Relaxed surfaces of HgIn4Se3 (Pmn21)

Miller indices refer to the conventional cell with roughly a = 9.3 Å, b = 8.2 Å, c = 7.2 Å. A slab's termination, or an adsorbate's site, needn't be the most stable one. Unless it was free, the lattice is the bulk crystal's, which may come from another functional.

A (122) slab (10 Hg, 40 In and 30 Se atoms), relaxed in r2SCAN+rVV10 with the first 27 atoms held:
80
Lattice="10.6904 0 0 4.5744 18.9901 0 0 0 26.8626" pbc="T T F"
Se 11.035 7.856 11.316
In 5.05 5.484 11.413
Se 14.189 14.985 11.395
In 8.591 12.696 11.539
In 12.959 17.311 11.997
In 11.522 5.293 12.073
Se 3.77 0.494 12.25
Se 6.909 7.618 12.346
Se 11.035 12.291 12.603
In 5.414 9.856 12.709
In 8.591 16.841 12.741
Hg 9.859 0.206 13.244
In 8.384 2.466 13.199
Hg 3.138 4.916 13.372
Se 6.909 11.942 13.599
In 11.601 9.573 13.684
Se 9.615 4.753 13.935
Se 11.035 16.615 13.857
In 5.05 14.243 13.953
In 4.017 2.465 14.079
In 8.384 7.079 14.537
In 11.522 14.052 14.613
Se 3.77 9.253 14.79
Se 6.909 16.376 14.886
Se 6.46 2.059 15.143
In 5.414 18.614 15.249
In 4.017 6.609 15.281
Se 8.146 1.61 7.283
Se 4.731 14.306 7.349
Se 11.398 8.649 7.476
In 1.484 4.874 7.867
Hg 3.177 2.478 8.012
Se 11.757 13.1 8.411
In 10.655 10.802 8.509
In 4.937 12.04 8.566
In 13.557 18.691 8.646
Hg 8.658 6.024 8.71
Se 3.787 6.051 9.04
Se 5.331 18.234 8.991
In 8.755 3.37 9.069
In 9.922 15.012 9.194
In 2.458 8.293 9.457
In 5.38 15.551 9.483
Se 8.302 10.794 9.603
In 5.317 1.104 9.682
Se 11.557 17.479 9.718
Se 11.18 3.271 10.245
In 8.549 8.224 10.234
Hg 3.899 10.29 10.523
In 13.095 12.601 10.796
Hg 7.626 15.174 10.846
Se 6.874 3.227 11.024
In 1.108 0.737 11.416
In 8.383 11.144 15.689
In 12.579 18.452 15.719
In 1.418 4.162 15.793
Hg 9.902 8.89 15.861
Hg 13.875 13.782 16.022
Se 2.849 1.149 16.127
Se 6.508 6.266 16.277
Se 9.499 13.548 16.287
In 4.156 11.29 16.678
In 8.674 16.086 16.985
In 7.225 3.741 17.095
In 12.139 8.641 17.333
In 4.898 15.556 17.388
Hg 10.255 18.349 17.523
Hg 9.872 3.023 17.58
Se 2.731 6.377 17.705
Se 6.587 10.858 17.713
Se 4.443 18.22 17.753
In 7.842 8.276 18.2
In 11.941 13.096 18.318
In 1.354 1.459 18.52
Se 2.545 10.518 18.709
In 4.272 1.408 18.794
Se 7.015 15.179 18.906
Se 5.475 3.768 19.04
In 5.189 6.61 19.045
In 8.438 12.766 19.064

A (122) slab (14 Hg, 56 In and 42 Se atoms), relaxed in r2SCAN+rVV10 with the first 27 atoms held:
112
Lattice="10.6904 0 0 4.5744 18.9901 0 0 0 31.9426" pbc="T T F"
Se 9.615 4.753 13.935
Se 11.035 16.615 13.857
In 5.05 14.243 13.953
In 4.017 2.465 14.079
In 8.384 7.079 14.537
In 11.522 14.052 14.613
Se 3.77 9.253 14.79
Se 6.909 16.376 14.886
Se 6.46 2.059 15.143
In 5.414 18.614 15.249
In 4.017 6.609 15.281
In 8.384 11.224 15.739
Hg 9.859 8.964 15.784
Hg 13.829 13.675 15.912
Se 2.335 1.71 16.14
In 11.601 18.332 16.224
Se 6.46 6.383 16.397
In 11.166 4.011 16.493
Se 9.615 13.511 16.475
In 4.017 11.223 16.619
In 8.384 15.838 17.077
In 6.947 3.82 17.153
Se 14.46 18.011 17.33
Se 2.335 6.144 17.426
Se 6.46 10.817 17.683
In 11.53 8.383 17.789
In 4.017 15.368 17.821
Se 4.246 16.006 7.283
Se 8.301 1.331 7.367
Se 11.783 8.626 7.56
In 1.923 4.806 7.704
Hg 3.63 2.482 8.105
In 14.093 18.271 8.336
In 4.375 13.455 8.584
Hg 8.9 6.017 8.788
Se 12.119 13.363 8.778
Se 5.908 18.967 8.837
In 9.001 3.326 8.872
Se 4.299 6.045 8.863
In 6.194 16.34 9.026
In 11.612 10.717 9.062
In 10.371 15.455 9.315
In 5.88 0.972 9.353
In 2.757 8.009 9.462
Se 9.008 10.751 9.654
Se 12.097 17.554 9.938
Se 11.4 3.497 10.135
In 9.029 8.213 10.363
Hg 3.351 10.323 10.747
Hg 7.926 15.185 10.748
Se 7.058 3.252 10.839
In 1.355 1.011 11.333
In 5.282 5.405 11.303
In 13.141 12.825 11.286
In 8.551 12.658 11.476
Se 4.039 14.949 11.498
Se 11.462 7.783 11.557
Se 4.003 0.611 12.1
Se 7.036 7.706 12.235
In 11.702 5.124 12.267
In 13.316 17.234 12.341
In 5.356 9.844 12.577
Se 10.942 12.283 12.747
In 8.578 16.989 12.698
Hg 10.112 0.452 13.137
In 8.329 2.464 13.097
Hg 3.479 4.949 13.275
Se 6.854 11.946 13.533
In 11.722 9.431 13.823
In 3.891 0.872 18.154
In 7.866 8.217 18.266
Hg 9.988 17.583 18.42
Hg 9.244 3.739 18.55
In 11.932 13.163 18.452
Se 13.153 10.322 18.671
Se 6.505 15.069 18.849
In 10.444 1.23 18.86
Se 5.008 3.22 18.866
In 4.179 5.724 19.312
In 7.476 12.609 19.467
Se 2.014 0.508 20.172
Se 10.574 7.855 20.299
Se 13.558 15.608 20.321
In 11.822 17.715 20.421
In 10.471 5.149 20.522
Hg 5.962 7.386 20.598
In 4.277 9.626 20.556
Hg 9.965 12.701 20.775
In 8.146 16.773 20.785
Se 8.694 0.9 21.047
In 7.206 3.532 21.077
Se 5.377 12.108 21.126
Se 2.355 4.838 21.183
In 10.939 10.246 21.722
In 2.837 2.299 21.996
In 8.293 7.566 21.999
In 11.682 14.473 22.114
In 4.768 14.6 22.073
Hg 5.612 17.205 22.546
Se 2.641 9.498 22.791
Se 10.867 17.019 22.85
Hg 5.368 1.722 22.875
Se 9.316 5.266 22.95
In 3.815 6.865 23.038
In 7.662 12.047 23.177
In 10.352 0.416 23.438
Se 8.948 9.567 23.511
In 7.558 0.287 23.76
Se 13.607 13.754 23.818
Se 1.187 2.459 24.046
In 11.882 5.314 23.993
In 4.444 11.411 23.971

A (012) slab (8 Hg, 32 In and 24 Se atoms), relaxed in r2SCAN+rVV10 with the first 25 atoms held:
64
Lattice="9.1193 0 0 0 17.6191 0 0 0 26.8615" pbc="T T F"
Se 2.251 14.905 11.081
Se 6.868 14.905 11.081
In 0 16.413 11.268
In 4.56 16.768 11.351
In 2.402 6.536 11.697
In 6.717 6.536 11.697
Se 2.309 3.864 12.045
Se 6.811 3.864 12.045
Se 4.56 11.626 12.486
In 2.158 12.821 12.789
In 6.962 12.821 12.789
Hg 0 11.213 12.988
In 4.56 2.967 13.273
In 0 2.785 13.589
Se 0 17.331 13.828
Hg 4.56 0.361 13.871
Se 2.251 7.483 14.29
Se 6.868 7.483 14.29
In 0 8.991 14.477
In 4.56 9.347 14.56
In 2.402 16.733 14.906
In 6.717 16.733 14.906
Se 2.309 14.062 15.255
Se 6.811 14.062 15.255
Se 4.56 4.204 15.695
Se 0 14.448 7.19
In 0 17.109 7.796
Se 2.33 4.333 7.881
Se 6.79 4.333 7.881
Hg 4.56 14.491 7.897
In 4.56 6.025 8.522
In 2.091 13.759 8.587
In 7.028 13.759 8.587
Se 2.231 11.158 8.847
Se 6.888 11.158 8.847
In 0 4.888 8.954
Se 4.56 0.985 9.165
In 2.413 2.398 9.71
In 6.707 2.398 9.71
Hg 0 1.259 9.987
In 4.56 10.465 10.045
In 0 10.289 10.357
Se 0 7.041 10.461
Hg 4.56 7.865 10.651
In 0 12.164 15.868
In 2.149 5.381 16.035
In 6.971 5.381 16.035
Hg 0 3.754 16.207
In 4.56 13.36 16.572
Se 0 9.378 17.15
Hg 4.56 10.719 17.079
In 0 1.229 17.164
In 4.56 1.364 17.223
Se 2.026 17.266 17.562
Se 7.093 17.266 17.562
In 2.615 8.786 17.665
In 6.504 8.786 17.665
Hg 0 14.031 18.097
Se 2.417 6.333 18.503
Se 6.702 6.333 18.503
In 4.56 4.519 18.83
Se 4.56 14.623 18.831
In 2.08 15.43 19.761
In 7.04 15.43 19.761
